Relaxed surfaces of Pd4S (P-421c)

Miller indices refer to the conventional cell with roughly a = 5.2 Å, c = 5.6 Å. A slab's termination, or an adsorbate's site, needn't be the most stable one. Unless it was free, the lattice is the bulk crystal's, which may come from another functional.

A (100) slab (16 Pd and 4 S atoms), relaxed in r2SCAN with the first 13 atoms held:
20
Lattice="5.1504 0 0 0 5.617 0 0 0 23.8142" pbc="T T F"
Pd 1.302 0.909 6
Pd 0.791 3.659 6.494
Pd 3.322 4.644 6.587
Pd 3.795 1.883 6.857
S 5.108 0.031 7.573
Pd 1.436 1.92 8.492
Pd 1.809 4.73 8.896
Pd 4.384 3.696 9.077
Pd 3.953 0.887 9.507
S 2.575 2.808 10.274
Pd 1.197 0.887 11.04
Pd 0.767 3.696 11.471
Pd 3.342 4.73 11.652
Pd 3.739 1.925 12.056
S 0.043 5.579 12.91
Pd 1.309 1.839 13.67
Pd 1.862 4.62 14.031
Pd 4.408 3.707 14.188
Pd 3.839 0.917 14.593
S 2.621 2.781 15.287

A (100) slab with S added as an adsorbate (16 Pd and 5 S atoms), relaxed in r2SCAN with the first 12 atoms held:
21
Lattice="5.1504 0 0 0 5.617 0 0 0 23.8142" pbc="T T F"
S 2.622 2.794 6.026
Pd 3.843 0.921 6.693
Pd 4.413 3.72 7.116
Pd 1.863 4.632 7.284
Pd 1.316 1.847 7.643
S 0.036 5.594 8.402
Pd 3.772 1.921 9.232
Pd 3.342 4.73 9.662
Pd 0.767 3.696 9.843
Pd 1.197 0.887 10.274
S 2.575 2.808 11.04
Pd 3.953 0.887 11.807
Pd 4.347 3.697 12.238
Pd 1.748 4.801 12.408
Pd 1.397 1.98 12.814
S 5.072 5.598 13.694
Pd 3.803 1.852 14.433
Pd 3.243 4.633 14.779
Pd 0.699 3.721 14.957
Pd 1.276 0.938 15.348
S 2.496 2.801 16.056

A (100) slab (16 Pd and 4 S atoms), relaxed in r2SCAN with the first 12 atoms held:
20
Lattice="5.1504 0 0 0 5.617 0 0 0 23.8142" pbc="T T F"
S 2.622 2.794 6.026
Pd 3.843 0.921 6.693
Pd 4.413 3.72 7.116
Pd 1.863 4.632 7.284
Pd 1.316 1.847 7.643
S 0.036 5.594 8.402
Pd 3.772 1.921 9.232
Pd 3.342 4.73 9.662
Pd 0.767 3.696 9.843
Pd 1.197 0.887 10.274
S 2.575 2.808 11.04
Pd 3.953 0.887 11.807
Pd 4.334 3.683 12.199
Pd 1.672 4.819 12.399
Pd 1.419 2.001 12.835
S 5.103 0.161 13.795
Pd 3.761 1.987 14.453
Pd 3.26 4.756 14.639
Pd 0.732 3.768 14.817
Pd 1.281 1.047 15.368
